Relaxed structures from a DFT study of the Σ83 (735)[11-2] symmetric tilt grain boundary in diamond-cubic C

They can include metastable forms and reference structures, such as a clean host or a free molecule. Learned potentials proposed many of the starting structures, and made any amorphous part.

One form of the boundary (C106), relaxed in r2SCAN:
106
Lattice="4.3601 0 0 -0.7267 6.6205 0 0 0 21.0317" pbc="T T T"
C 3.42 5.495 0.262
C 3.414 0.23 0.363
C 1.242 4.305 0.606
C 0.523 5.668 0.707
C 3.415 3.1 1.029
C 2.682 4.458 1.116
C 1.242 1.905 1.422
C 0.514 3.254 1.495
C 3.416 0.715 1.838
C 2.687 2.063 1.933
C 0.525 6.144 2.165
C 0.526 0.878 2.314
C 2.68 4.936 2.566
C 1.959 6.305 2.708
C 0.511 3.729 2.947
C -0.207 5.086 2.979
C 2.686 2.549 3.423
C 1.948 3.907 3.455
C 0.529 1.36 3.822
C -0.219 2.702 3.88
C 2.686 0.176 4.227
C 1.984 1.524 4.381
C -0.209 5.557 4.353
C 4.18 0.27 4.613
C 1.942 4.439 4.897
C 1.184 5.736 5.021
C 3.412 4.6 5.245
C -0.201 3.25 5.309
C 1.223 3.474 5.785
C 2.026 2.199 5.968
C 0.06 0.227 6.098
C 3.537 5.409 6.435
C 0.576 6.058 6.427
C 3.436 2.505 6.476
C -0.14 1.314 7.048
C 1.238 2.044 7.331
C 0.951 3.569 7.3
C 3.839 3.502 7.704
C 3.153 4.84 7.716
C 0.936 5.956 7.963
C 1.687 4.623 8.119
C 3.87 0.627 8.43
C -0.494 5.859 8.579
C 2.4 0.4 8.832
C 1.644 1.709 8.771
C 3.838 2.957 9.177
C 0.208 1.601 9.343
C 2.387 2.788 9.641
C 1.672 4.153 9.582
C -0.503 5.368 10.011
C 0.217 4.004 10.072
C 1.667 6.537 10.339
C 2.394 5.191 10.471
C 0.213 1.126 10.778
C 0.22 6.39 10.879
C 2.392 2.315 11.122
C 3.111 0.953 11.223
C 0.219 3.52 11.545
C 0.951 2.162 11.632
C 2.391 4.716 11.938
C 3.12 3.366 12.01
C 0.947 4.557 12.448
C 0.217 5.906 12.354
C 3.108 0.476 12.681
C 3.108 5.742 12.83
C 0.954 1.684 13.082
C 1.675 0.316 13.224
C 3.84 1.535 13.494
C 3.122 2.891 13.463
C 0.948 4.072 13.939
C 1.686 2.713 13.971
C 3.104 5.26 14.338
C 3.853 3.918 14.396
C 0.948 6.445 14.743
C 3.842 1.064 14.869
C 1.649 5.097 14.897
C -0.547 6.351 15.129
C 1.691 2.181 15.413
C 2.449 0.885 15.537
C 0.221 2.021 15.76
C 3.834 3.371 15.825
C 2.41 3.146 16.301
C 1.607 4.421 16.484
C 3.574 6.394 16.614
C 3.058 0.563 16.943
C 0.097 1.212 16.951
C 0.197 4.115 16.992
C 3.773 5.306 17.564
C 2.682 3.051 17.816
C 2.396 4.577 17.847
C 0.48 1.78 18.232
C -0.206 3.118 18.22
C 2.697 0.664 18.478
C 1.946 1.997 18.635
C -0.236 5.994 18.946
C 4.127 0.761 19.095
C 1.989 4.911 19.287
C 1.234 6.22 19.348
C -0.204 3.663 19.693
C 3.425 5.02 19.859
C 1.961 2.467 20.098
C 1.246 3.833 20.157
C 4.136 1.252 20.527
C 3.417 2.616 20.588
C 1.966 0.083 20.855
C 1.239 1.429 20.986

One form of the boundary (C208), relaxed in r2SCAN:
208
Lattice="8.7203 0 0 -0.7267 6.6205 0 0 0 20.6065" pbc="T T T"
C 7.056 0.642 0.082
C 2.694 0.654 0.067
C 1.971 2.013 0.177
C 6.337 2.004 0.191
C 4.157 6.091 0.449
C 4.157 0.82 0.544
C -0.211 6.093 0.45
C 8.514 0.821 0.558
C 1.971 4.887 0.867
C 6.332 4.877 0.88
C 1.244 6.247 0.944
C 5.607 6.236 0.958
C -0.208 3.69 1.266
C 4.155 3.687 1.25
C 3.43 5.049 1.335
C 7.787 5.049 1.347
C 1.966 2.492 1.646
C 6.333 2.482 1.666
C 1.242 3.843 1.757
C 5.605 3.827 1.773
C 4.152 1.299 2.011
C 8.512 1.303 2.033
C 3.425 2.661 2.105
C 7.794 2.663 2.146
C 1.975 0.104 2.401
C 6.336 0.086 2.415
C 5.591 1.435 2.533
C 1.233 1.456 2.536
C 3.433 5.532 2.796
C 7.791 5.535 2.81
C 3.43 0.267 2.884
C 7.783 0.266 2.907
C 1.247 4.329 3.231
C 5.606 4.302 3.267
C 0.542 5.69 3.271
C 4.905 5.658 3.284
C 3.412 3.137 3.54
C 7.789 3.148 3.614
C 2.698 4.521 3.677
C 7.075 4.509 3.715
C 1.23 1.936 4.043
C 5.573 1.892 4.025
C 4.817 3.212 4.167
C 0.511 3.277 4.182
C 3.439 0.76 4.34
C 7.783 0.754 4.372
C 2.696 2.132 4.399
C 7.032 2.124 4.44
C 4.925 6.094 4.713
C 0.577 6.184 4.69
C 0.5 0.846 4.891
C 4.867 0.79 4.889
C 2.693 5.082 5.148
C 7.143 5.047 5.172
C 2.011 6.417 5.247
C 6.384 6.366 5.298
C 4.138 5.074 5.616
C -0.078 5.188 5.611
C 2.831 2.803 5.703
C 4.309 3.496 5.724
C 0.588 3.833 5.732
C 6.872 2.717 5.759
C 2.058 4.056 6.017
C 6.757 4.007 6.099
C 4.681 0.647 6.48
C 0.309 0.72 6.481
C 3.082 0.506 6.787
C 7.49 0.518 6.799
C 4.395 5.916 6.759
C 0.101 5.998 6.775
C 2.492 1.893 6.878
C 6.787 1.852 6.925
C 0.243 3.076 7.239
C 0.989 1.757 7.32
C 4.59 3.034 7.255
C 5.316 1.69 7.366
C 6.758 4.14 7.631
C 2.347 4.152 7.633
C 3.15 2.847 7.834
C 7.52 2.832 7.828
C 5.303 4.044 8.131
C 0.202 5.433 8.087
C 4.564 5.401 8.074
C 0.928 4.063 8.167
C 2.361 6.587 8.347
C 6.732 6.582 8.342
C 3.075 5.234 8.482
C 7.454 5.235 8.494
C 0.953 1.211 8.808
C 5.297 1.183 8.819
C 5.295 6.445 8.908
C 0.936 6.465 8.923
C 3.127 2.37 9.244
C 7.5 2.363 9.246
C 3.837 1.009 9.281
C 8.211 1.011 9.275
C 0.929 3.577 9.624
C 5.297 3.566 9.605
C 1.665 2.227 9.719
C 6.027 2.213 9.71
C 3.096 4.761 9.979
C 7.462 4.761 9.983
C 3.84 3.408 10.099
C 8.203 3.407 10.113
C 0.937 5.978 10.385
C 5.3 5.966 10.37
C 1.656 4.616 10.494
C 6.023 4.608 10.48
C 3.836 0.53 10.752
C 8.204 0.527 10.753
C 3.837 5.801 10.847
C -0.521 5.799 10.861
C 6.749 0.373 11.247
C 1.661 1.743 11.183
C 6.023 1.733 11.17
C 2.386 0.385 11.261
C 4.563 1.572 11.639
C 3.839 2.934 11.554
C 8.201 2.931 11.569
C 0.207 1.571 11.65
C 6.027 4.128 11.949
C 1.66 4.138 11.97
C 2.389 2.793 12.076
C 6.752 2.778 12.061
C -0.519 5.317 12.337
C 3.841 5.321 12.315
C 0.2 3.958 12.449
C 4.568 3.96 12.408
C 1.658 6.534 12.718
C 6.018 6.516 12.704
C 2.403 5.186 12.836
C 6.76 5.165 12.839
C 0.202 1.086 13.113
C 4.56 1.088 13.099
C 0.211 6.354 13.21
C 4.563 6.353 13.188
C 6.747 2.292 13.534
C 7.451 0.93 13.575
C 3.089 0.963 13.587
C 2.388 2.319 13.57
C 4.582 3.483 13.843
C 0.205 3.472 13.917
C 0.919 2.112 14.018
C 5.295 2.1 13.981
C 2.421 4.728 14.328
C 6.763 4.684 14.346
C 7.482 3.343 14.486
C 3.177 3.409 14.471
C 4.554 5.86 14.643
C 0.962 4.496 14.744
C 5.298 4.488 14.702
C 0.21 5.866 14.675
C 7.417 0.436 14.993
C 3.069 0.527 15.017
C 3.126 5.831 15.192
C 7.494 5.775 15.194
C 5.3 1.539 15.451
C 0.851 1.573 15.475
C 5.983 0.203 15.55
C 1.61 0.254 15.601
C 8.072 1.432 15.914
C 3.856 1.547 15.919
C 7.406 2.788 16.035
C 3.684 3.124 16.027
C 5.162 3.817 16.006
C 1.121 3.903 16.063
C 5.936 2.564 16.32
C 1.236 2.613 16.402
C 7.685 5.9 16.784
C 3.312 5.973 16.784
C 7.892 0.623 17.078
C 3.599 0.705 17.062
C 0.504 6.102 17.103
C 4.912 6.115 17.091
C 5.502 4.727 17.182
C 1.207 4.768 17.228
C 7.751 3.544 17.542
C 3.404 3.587 17.558
C 7.004 4.863 17.624
C 2.677 4.931 17.669
C 1.235 2.481 17.934
C 5.646 2.468 17.936
C 0.474 3.789 18.131
C 4.843 3.774 18.137
C 3.43 1.219 18.378
C 7.791 1.188 18.39
C 2.691 2.577 18.434
C 7.066 2.558 18.47
C 1.261 0.039 18.645
C 5.632 0.034 18.65
C 0.54 1.385 18.797
C 4.919 1.386 18.785
C 2.697 5.437 19.123
C 7.04 5.41 19.111
C 2.698 0.175 19.212
C 7.058 0.156 19.226
C 0.494 4.258 19.549
C 4.867 4.251 19.547
C -0.218 5.609 19.579
C 4.156 5.611 19.584
C 7.065 3.043 19.928
C 2.697 3.054 19.908
C 1.966 4.408 20.013
C 6.328 4.394 20.022
C 0.532 1.86 20.286
C 4.898 1.859 20.282
C -0.209 3.214 20.416
C 4.154 3.212 20.402

One form of the boundary (C104), relaxed in r2SCAN:
104
Lattice="4.3601 0 0 -0.7267 6.6205 0 0 0 20.6068" pbc="T T T"
C -0.18 2.01 0.088
C 1.999 6.092 0.35
C 2.001 0.821 0.452
C -0.184 4.883 0.771
C 3.45 6.242 0.852
C 2 3.689 1.161
C 1.274 5.048 1.241
C -0.184 2.489 1.561
C 3.451 3.839 1.662
C 1.996 1.301 1.924
C 1.277 2.661 2.036
C 4.179 0.097 2.308
C 3.436 1.448 2.433
C 1.278 5.53 2.703
C 1.27 0.262 2.795
C 3.455 4.319 3.137
C 2.747 5.678 3.177
C 1.273 3.144 3.497
C 0.554 4.508 3.598
C 3.42 1.919 3.931
C 2.707 3.266 4.071
C 1.272 0.741 4.253
C 0.54 2.106 4.331
C 2.766 6.152 4.603
C 2.698 0.825 4.79
C 0.577 5.032 5.064
C -0.147 6.375 5.172
C 2.062 5.151 5.511
C 0.423 2.659 5.641
C 2.726 3.803 5.619
C -0.069 4 5.93
C 2.474 0.69 6.386
C 0.909 0.493 6.696
C 2.24 5.969 6.674
C 0.246 1.841 6.804
C 2.396 3.065 7.143
C 3.121 1.722 7.252
C 0.154 4.136 7.526
C 0.95 2.842 7.713
C 2.357 5.417 7.985
C 3.088 4.051 8.063
C 0.164 6.577 8.244
C 0.877 5.229 8.385
C 3.097 1.198 8.717
C 3.09 6.454 8.819
C 0.93 2.368 9.139
C 1.639 1.009 9.178
C 3.087 3.572 9.521
C 3.821 2.22 9.613
C 0.892 4.758 9.883
C 1.635 3.407 10.008
C 3.094 5.972 10.28
C 3.813 4.611 10.392
C 1.634 0.528 10.653
C 1.633 5.8 10.755
C 3.817 1.738 11.075
C 0.183 0.378 11.155
C 2.36 1.573 11.545
C 1.634 2.932 11.464
C 3.817 4.131 11.864
C 0.183 2.782 11.966
C 1.637 5.32 12.228
C 2.356 3.959 12.339
C -0.545 6.524 12.611
C 0.198 5.172 12.737
C 2.355 1.09 13.006
C 2.364 6.359 13.098
C 0.178 2.301 13.441
C 0.886 0.942 13.481
C 2.36 3.476 13.8
C 3.08 2.113 13.902
C 0.213 4.702 14.234
C 0.926 3.354 14.375
C 3.093 4.514 14.634
C 2.362 5.879 14.556
C 0.867 0.468 14.906
C 0.936 5.795 15.093
C 3.056 1.588 15.367
C 3.78 0.245 15.476
C 1.571 1.469 15.815
C 0.908 2.817 15.923
C 3.21 3.961 15.945
C 3.703 2.62 16.234
C 1.159 5.93 16.689
C 1.393 0.651 16.978
C 2.724 6.127 17
C 3.388 4.779 17.108
C 1.237 3.555 17.447
C 0.513 4.898 17.556
C 3.479 2.485 17.829
C 2.684 3.778 18.016
C 1.276 1.204 18.289
C 0.545 2.569 18.366
C 3.47 0.044 18.548
C 2.756 1.391 18.689
C 0.536 5.423 19.021
C 0.543 0.166 19.123
C 2.703 4.253 19.442
C 1.995 5.611 19.482
C 0.547 3.049 19.824
C -0.188 4.4 19.917
C 2.741 1.862 20.186
C 1.998 3.213 20.312
C 0.54 0.649 20.584

One form of the boundary (C212), relaxed in r2SCAN:
212
Lattice="8.7203 0 0 -0.7267 6.6205 0 0 0 20.9443" pbc="T T T"
C 1.545 5.697 0.038
C 5.899 5.707 0.021
C 1.541 0.419 0.139
C 5.897 0.433 0.129
C 3.726 4.517 0.405
C 8.086 4.515 0.387
C 3.006 5.866 0.525
C 7.358 5.867 0.491
C 1.542 3.307 0.783
C 5.902 3.323 0.774
C 0.805 4.658 0.915
C 5.168 4.676 0.918
C 8.078 2.115 1.15
C 3.717 2.114 1.163
C 2.995 3.486 1.272
C 7.362 3.49 1.255
C 1.543 0.894 1.633
C 5.903 0.919 1.608
C 0.805 2.246 1.618
C 5.165 2.274 1.613
C 7.352 6.346 1.938
C 7.375 1.092 2.043
C 3.007 6.347 2.004
C 3.031 1.073 2.073
C 0.786 5.129 2.431
C 5.165 5.17 2.455
C 0.047 6.453 2.553
C 4.454 6.506 2.576
C 2.984 3.975 2.75
C 7.362 3.991 2.725
C 6.639 5.358 2.842
C 2.244 5.34 2.875
C 0.822 2.679 3.014
C 5.188 2.766 2.997
C 0.067 4.042 3.291
C 4.415 4.087 3.293
C 3.112 1.614 3.5
C 7.39 1.665 3.477
C 2.252 2.871 3.481
C 6.603 2.942 3.454
C 0.114 1.751 4.011
C 4.592 1.84 4.008
C 0.309 0.18 4.153
C 5.295 0.498 4.184
C 2.173 5.961 4.231
C 6.835 6.068 4.173
C 6.775 0.707 4.421
C 2.771 0.643 4.516
C 1.993 3.049 4.847
C 6.362 3.11 4.833
C -0.058 4.027 4.972
C 4.295 4.069 4.963
C 0.621 2.673 5.196
C 5.003 2.735 5.197
C 6.543 5.297 5.45
C 2.123 5.247 5.5
C 2.84 3.919 5.564
C 7.221 3.939 5.562
C -0.095 6.417 5.747
C 4.278 6.444 5.744
C 5.028 5.12 5.823
C 0.638 5.073 5.872
C 2.807 0.92 6.099
C 7.12 0.945 6.121
C 2.847 6.245 6.347
C 7.198 6.274 6.348
C 1.36 0.82 6.624
C 0.613 2.173 6.588
C 4.98 2.197 6.59
C 5.709 0.834 6.662
C 3.534 2.026 7.018
C 7.88 2.031 7.021
C 2.836 3.398 6.995
C 7.196 3.411 6.995
C 5.008 4.602 7.343
C 0.632 4.583 7.358
C 1.362 3.224 7.458
C 5.726 3.241 7.458
C 2.841 5.78 7.783
C 7.19 5.791 7.78
C 3.562 4.424 7.865
C 7.912 4.428 7.872
C 1.366 0.35 8.124
C 5.718 0.359 8.144
C 1.372 5.621 8.238
C 5.73 5.632 8.242
C 3.534 1.543 8.511
C 7.887 1.546 8.513
C 4.274 0.198 8.647
C 8.632 0.201 8.635
C 1.363 2.747 8.913
C 5.722 2.757 8.921
C 2.092 1.391 9.009
C 6.445 1.399 9.024
C 3.556 3.945 9.316
C 7.909 3.948 9.316
C -0.096 2.587 9.394
C 4.267 2.586 9.402
C 1.37 5.143 9.706
C 5.728 5.151 9.714
C 2.093 3.778 9.79
C 6.451 3.788 9.799
C 3.548 6.343 10.111
C 7.907 6.345 10.097
C -0.081 4.984 10.181
C 4.281 4.985 10.191
C 2.095 0.914 10.493
C 6.448 0.923 10.51
C 2.096 6.188 10.601
C 6.453 6.201 10.611
C -0.092 2.105 10.86
C 4.267 2.103 10.877
C 0.636 0.753 10.963
C 4.987 0.755 10.997
C 2.091 3.298 11.246
C 6.452 3.313 11.255
C 2.825 1.944 11.391
C 7.189 1.962 11.387
C -0.084 4.505 11.622
C 4.277 4.506 11.635
C 0.632 3.13 11.727
C 4.999 3.134 11.744
C 2.829 4.347 12.085
C 7.188 4.375 12.09
C 2.09 5.702 12.08
C 6.451 5.726 12.105
C 0.642 0.274 12.41
C 4.987 0.273 12.476
C 0.618 5.528 12.515
C 4.963 5.547 12.545
C 2.828 1.451 12.927
C 7.207 1.491 12.903
C 3.539 0.115 13.048
C 7.947 0.168 13.026
C 0.631 2.63 13.197
C 5.01 2.646 13.222
C 1.354 1.262 13.314
C 5.749 1.281 13.347
C 2.806 3.854 13.47
C 7.172 3.941 13.486
C 3.578 2.533 13.765
C 7.927 2.578 13.763
C 1.391 3.679 13.927
C 0.604 4.955 13.949
C 5.741 3.75 13.953
C 4.882 5.007 13.972
C 3.401 4.78 14.48
C 7.88 4.869 14.483
C 1.159 0.552 14.645
C 7.685 6.44 14.625
C 5.82 0.659 14.704
C 2.698 6.122 14.656
C 1.219 5.914 14.893
C 5.222 5.977 14.988
C 1.632 3.511 15.305
C 6.001 3.572 15.319
C 3.699 2.552 15.435
C 8.052 2.593 15.445
C 2.991 3.886 15.669
C 7.373 3.947 15.669
C 1.451 1.323 15.922
C 5.871 1.374 15.972
C 0.773 2.682 16.034
C 5.153 2.702 16.036
C 3.716 0.176 16.216
C 8.088 0.203 16.219
C 2.966 1.501 16.295
C 7.355 1.548 16.344
C 0.874 5.675 16.593
C 5.186 5.7 16.571
C 0.796 0.346 16.82
C 5.146 0.375 16.819
C 3.013 4.423 17.062
C 7.38 4.447 17.061
C 2.285 5.787 17.134
C 6.634 5.801 17.096
C 0.798 3.21 17.468
C 5.158 3.222 17.467
C 0.114 4.589 17.493
C 4.459 4.594 17.49
C 2.986 2.019 17.815
C 7.361 2.038 17.83
C 2.267 3.38 17.93
C 6.632 3.397 17.93
C 0.803 0.83 18.252
C 5.153 0.84 18.255
C 0.081 2.192 18.345
C 4.431 2.196 18.338
C 2.275 6.261 18.616
C 6.628 6.271 18.596
C 2.263 0.988 18.714
C 6.621 0.999 18.71
C 0.106 5.074 18.985
C 4.459 5.077 18.983
C -0.638 6.42 19.107
C 3.72 6.423 19.119
C 2.271 3.864 19.393
C 6.631 3.874 19.385
C 1.548 5.222 19.496
C 5.902 5.229 19.482
C 0.085 2.673 19.788
C 4.438 2.676 19.788
C 3.726 4.035 19.874
C 8.089 4.034 19.866
C 2.265 1.47 20.186
C 6.624 1.478 20.178
C 1.543 2.832 20.271
C 5.9 2.842 20.262
C 0.087 0.275 20.569
C 4.446 0.277 20.583
C 3.712 1.636 20.663
C 8.075 1.636 20.653

One form of the boundary (C104), relaxed in r2SCAN:
104
Lattice="4.3601 0 0 -0.7267 6.6205 0 0 0 20.6562" pbc="T T T"
C 2.048 0.909 0.016
C -0.11 4.986 0.361
C 3.506 6.336 0.423
C 2.059 3.778 0.754
C 1.339 5.143 0.839
C -0.133 2.579 1.132
C 3.519 3.946 1.228
C 2.044 1.387 1.501
C 1.324 2.748 1.614
C 4.23 0.19 1.903
C 3.491 1.537 2.002
C 1.34 5.623 2.314
C 1.318 0.346 2.383
C 3.524 4.427 2.685
C 2.796 5.772 2.809
C 1.325 3.234 3.067
C 0.614 4.599 3.199
C 3.487 2.011 3.467
C 2.8 3.395 3.528
C 1.308 0.813 3.832
C 0.569 2.183 3.91
C 2.8 6.25 4.344
C 2.749 0.929 4.366
C 0.628 5.107 4.741
C -0.102 6.461 4.825
C 2.811 3.879 4.975
C 2.094 5.193 5.18
C 0.567 2.742 5.294
C -0.1 4.04 5.536
C 2.011 2.825 5.629
C 2.328 1.304 5.761
C 0.958 0.588 6.239
C 0.176 1.86 6.471
C 3.124 1.67 6.962
C 2.27 2.924 7.047
C 0.072 4.088 7.147
C 0.843 2.767 7.464
C 2.287 5.294 7.473
C 3.008 4.005 7.691
C 0.159 6.538 7.786
C 0.843 5.182 7.906
C 3.057 1.064 8.326
C 3.046 6.357 8.305
C 1.586 0.914 8.788
C 0.833 2.269 8.821
C 3.028 3.491 9.154
C 3.748 2.108 9.253
C 0.848 4.684 9.47
C 1.574 3.326 9.636
C 3.044 5.864 9.848
C 3.765 4.523 9.99
C 1.579 0.433 10.26
C 1.585 5.711 10.344
C 3.744 1.635 10.689
C 0.128 0.284 10.751
C 1.575 2.843 11.082
C 2.294 1.477 11.167
C 3.767 4.041 11.46
C 0.114 2.674 11.557
C 1.59 5.233 11.83
C 2.31 3.872 11.942
C -0.596 6.43 12.231
C 0.143 5.083 12.33
C 2.293 0.997 12.642
C 2.316 6.274 12.711
C 0.109 2.193 13.013
C 0.837 0.849 13.137
C 2.308 3.387 13.395
C 3.019 2.022 13.527
C 0.146 4.609 13.795
C 0.834 3.225 13.856
C 3.064 4.438 14.239
C 2.326 5.807 14.16
C 0.833 0.371 14.672
C 0.885 5.692 14.694
C 3.006 1.513 15.069
C 3.735 0.159 15.153
C 0.823 2.741 15.303
C 1.539 1.428 15.508
C 3.066 3.878 15.622
C 3.734 2.58 15.865
C 1.622 3.796 15.957
C 1.306 5.317 16.089
C 2.675 6.033 16.567
C 3.457 4.76 16.799
C 0.509 4.951 17.29
C 1.363 3.696 17.375
C 3.562 2.533 17.475
C 1.346 1.326 17.801
C 2.791 3.853 17.792
C 0.625 2.615 18.019
C 3.474 0.082 18.114
C 2.79 1.438 18.234
C 0.588 0.264 18.633
C 0.576 5.557 18.654
C 2.801 4.351 19.149
C 2.047 5.706 19.116
C 0.605 3.13 19.482
C -0.114 4.513 19.581
C 2.785 1.936 19.799
C 2.059 3.295 19.965
C 0.589 0.756 20.176
C -0.132 2.098 20.318
C 2.054 6.187 20.588

The cleaved cell (C106, net moment 2 μB), relaxed in r2SCAN:
106
Lattice="4.3601 0 0 -0.7267 6.6205 0 0 0 34.0317" pbc="T T F"
C 3.364 2.157 6.785
C 1.14 0.72 6.855
C 4.136 0.948 7.024
C -0.295 3.4 6.999
C 1.092 3.398 7.114
C 1.876 2.057 7.181
C 3.303 4.361 7.909
C 0.89 6.061 7.944
C 1.746 4.492 7.965
C 3.811 0.409 8.385
C -0.478 5.682 8.52
C 1.697 1.736 8.794
C 2.378 0.351 8.897
C 0.197 1.605 9.232
C 3.751 3.052 9.256
C 1.613 4.131 9.57
C 2.351 2.797 9.696
C -0.516 5.336 10.019
C 0.185 3.997 10.118
C 1.643 6.523 10.36
C 2.364 5.176 10.46
C 0.188 1.129 10.74
C 0.19 6.385 10.867
C 3.09 0.948 11.222
C 2.361 2.309 11.153
C 0.922 2.152 11.637
C 0.198 3.51 11.575
C 2.364 4.703 11.941
C 3.094 3.357 12.031
C 0.187 5.9 12.355
C 0.922 4.551 12.462
C 3.088 0.47 12.683
C 3.082 5.735 12.832
C 0.924 1.67 13.087
C 1.649 0.308 13.224
C 3.814 1.525 13.504
C 3.096 2.883 13.478
C 1.659 2.705 13.979
C 0.923 4.066 13.951
C 3.078 5.252 14.345
C 3.828 3.911 14.407
C 0.922 6.436 14.748
C 3.816 1.054 14.878
C 1.624 5.089 14.907
C -0.572 6.342 15.136
C 1.665 2.172 15.421
C 2.423 0.876 15.544
C 0.195 2.012 15.769
C 3.809 3.363 15.834
C 2.385 3.138 16.31
C 1.582 4.413 16.495
C 3.548 6.384 16.622
C 3.031 0.552 16.951
C 0.07 1.202 16.959
C 0.172 4.106 17.001
C 3.747 5.297 17.574
C 2.658 3.042 17.824
C 2.37 4.566 17.858
C 0.456 1.771 18.239
C -0.229 3.109 18.228
C 2.672 0.653 18.488
C 1.922 1.988 18.642
C -0.262 5.983 18.957
C 4.102 0.751 19.101
C 1.965 4.9 19.301
C 1.205 6.208 19.36
C -0.227 3.654 19.702
C 3.401 5.007 19.872
C 1.938 2.458 20.104
C 1.223 3.822 20.172
C 4.11 1.242 20.53
C 3.396 2.609 20.593
C 1.936 0.069 20.868
C 1.212 1.422 20.988
C 3.394 5.481 21.311
C 3.382 0.216 21.392
C 1.22 4.295 21.661
C 0.493 5.647 21.765
C 3.394 3.094 22.066
C 2.665 4.446 22.176
C 1.215 1.898 22.447
C 0.489 3.251 22.549
C 3.384 0.698 22.847
C 2.663 2.062 22.946
C 0.495 6.123 23.233
C 0.482 0.855 23.307
C 2.665 4.928 23.647
C 1.947 6.283 23.737
C 0.488 3.734 24.031
C -0.231 5.08 24.111
C 2.654 2.548 24.431
C 1.93 3.908 24.535
C 0.478 1.327 24.743
C -0.265 2.662 24.919
C 2.685 0.161 25.202
C 1.93 1.495 25.242
C -0.227 5.578 25.58
C 4.154 0.298 25.656
C 1.971 4.407 26.132
C 1.203 5.819 26.134
C -0.152 3.301 26.332
C 3.439 4.51 26.367
C 1.581 1.785 26.693
C 1.203 3.249 26.797
C 0.358 0.847 26.946
C 1.551 0.331 27.246

The cleaved cell (C106, net moment 2 μB), relaxed in r2SCAN:
106
Lattice="4.3601 0 0 -0.7267 6.6205 0 0 0 34.0317" pbc="T T F"
C 3.301 2.765 6.514
C 1.877 2.856 6.486
C 1.095 4.066 6.475
C -0.348 4.033 6.552
C 4.121 1.67 7.054
C 3.237 5.085 7.142
C 1.804 5.157 7.063
C 1.124 1.899 7.189
C 1.04 6.002 7.913
C -0.447 5.931 8.171
C 3.856 0.685 8.262
C 2.427 0.401 8.746
C 1.606 1.688 8.65
C 3.844 2.9 9.232
C 0.201 1.582 9.253
C 2.374 2.8 9.469
C 1.649 4.109 9.564
C -0.526 5.341 9.795
C 0.203 4.001 9.912
C 1.67 6.524 10.226
C 2.387 5.176 10.308
C 0.206 1.082 10.669
C 0.206 6.357 10.714
C 2.374 2.287 11.014
C 3.102 0.926 11.113
C 0.205 3.506 11.443
C 0.938 2.138 11.512
C 2.39 4.699 11.815
C 3.107 3.348 11.889
C 0.204 5.875 12.215
C 0.94 4.538 12.324
C 3.099 0.454 12.565
C 3.101 5.72 12.705
C 0.942 1.662 12.964
C 1.663 0.292 13.093
C 3.112 2.87 13.345
C 3.83 1.513 13.376
C 0.94 4.052 13.82
C 1.676 2.692 13.851
C 3.097 5.239 14.217
C 3.845 3.898 14.275
C 0.937 6.422 14.618
C 3.833 1.043 14.75
C 1.641 5.075 14.776
C -0.556 6.329 15.008
C 1.682 2.16 15.294
C 2.439 0.863 15.414
C 0.212 2 15.641
C 3.826 3.35 15.704
C 2.402 3.126 16.181
C 1.599 4.401 16.364
C 3.565 6.372 16.494
C 3.047 0.54 16.822
C 0.087 1.19 16.831
C 0.189 4.095 16.871
C 3.765 5.285 17.444
C 2.674 3.031 17.695
C 2.388 4.556 17.728
C 0.471 1.759 18.112
C -0.213 3.098 18.098
C 2.688 0.642 18.359
C 1.938 1.976 18.514
C -0.245 5.972 18.827
C 4.117 0.74 18.974
C 1.982 4.89 19.168
C 1.223 6.197 19.23
C -0.211 3.643 19.57
C 3.419 4.998 19.741
C 1.952 2.446 19.976
C 1.24 3.812 20.038
C 4.125 1.23 20.405
C 3.41 2.599 20.462
C 1.954 0.058 20.74
C 1.226 1.405 20.862
C 3.413 5.474 21.18
C 3.399 0.204 21.274
C 1.238 4.286 21.521
C 0.514 5.642 21.634
C 3.408 3.084 21.93
C 2.678 4.444 22.036
C 1.228 1.878 22.323
C 0.51 3.235 22.401
C 3.399 0.69 22.742
C 2.675 2.042 22.81
C 0.515 6.119 23.106
C 0.499 0.839 23.215
C 2.679 4.932 23.504
C 1.95 6.302 23.65
C 0.513 3.708 23.856
C -0.213 5.053 23.939
C 2.659 2.53 24.263
C 1.978 3.889 24.36
C 0.487 1.313 24.687
C -0.27 2.626 24.747
C 2.684 0.176 25.217
C 1.869 1.639 25.216
C -0.19 5.488 25.348
C 4.177 0.251 25.602
C 2.054 4.273 25.916
C 1.245 5.66 26.001
C -0.007 3.181 26.103
C 1.331 2.977 26.317
C 3.533 4.45 26.339
C 0.124 0.185 27.118
C 0.577 6.061 27.289
C 3.77 5.352 27.557
